Monoclinic Nb4As4TeSe3 from first principles

This crystal was derived from NbAsTe (Immm; itself a constructed crystal) by replacing 75% of the Te by Se in an ordered pattern.

Method
The geometry is from r2SCAN (500 eV cutoff) under symmetry constraints. Values from the hybrid HSE06 and PBEsol follow a separate relaxation.

Computing times, on virtual CPUs of a shared Intel Xeon server
Method | k-points | One run
r2SCAN | 5×5×5 | 4.1 min on 2 CPUs
PBEsol | 5×5×5 | 3.5 min on 1 CPU
HSE06 | 5×5×5 | 3.9 min on 12 CPUs
One run is the wall time to compute the 12-atom cell from scratch, at fixed geometry with those k-points, plus any analysis of its bands, orbitals and charges, which differs between methods.

HSE06 tends to make a metal's bands too wide and its moments too large, so a GGA is often nearer to measurement. The density of states is a broadened average over interpolated bands, and can be 20% or more from the value at the Fermi level itself.

Properties
Formation energy (eV/atom): r2SCAN gives −0.654, HSE06 gives −0.674, PBEsol gives −0.612
Volume per atom (Å³): r2SCAN gives 19.69, HSE06 gives 19.20, PBEsol gives 18.99
Bulk modulus (GPa): PBEsol gives 114
Density of states within 0.4 eV of E_F (states/eV per atom): r2SCAN gives 0.50, HSE06 gives 0.37, PBEsol gives 0.56
Shear modulus (GPa): PBEsol gives 48
Debye temperature from elasticity (K): PBEsol gives 315

It has no band gap in r2SCAN, and the states at the Fermi level are mainly Nb d. It has none in HSE06 either.

Stability
At 0 K, r2SCAN finds no imaginary vibration at the zone centre.

Structure
data_Nb4As4TeSe3
_symmetry_space_group_name_H-M 'C2'
_symmetry_Int_Tables_number 5
_cell_length_a 6.396
_cell_length_b 12.394
_cell_length_c 6.392
_cell_angle_alpha 90
_cell_angle_beta 111.16
_cell_angle_gamma 90
loop_
_atom_site_label
_atom_site_fract_x
_atom_site_fract_y
_atom_site_fract_z
As1 0.1282 0.2489 0.3715
As2 0.3776 0.2505 0.1221
Nb1 0.255 0.1276 0.7293
Nb2 0.2261 0.3705 0.7493
Se1 0 0.9604 0.5
Se2 0 0.4658 0
Se3 0 0.5369 0.5
Te1 0 0.0419 0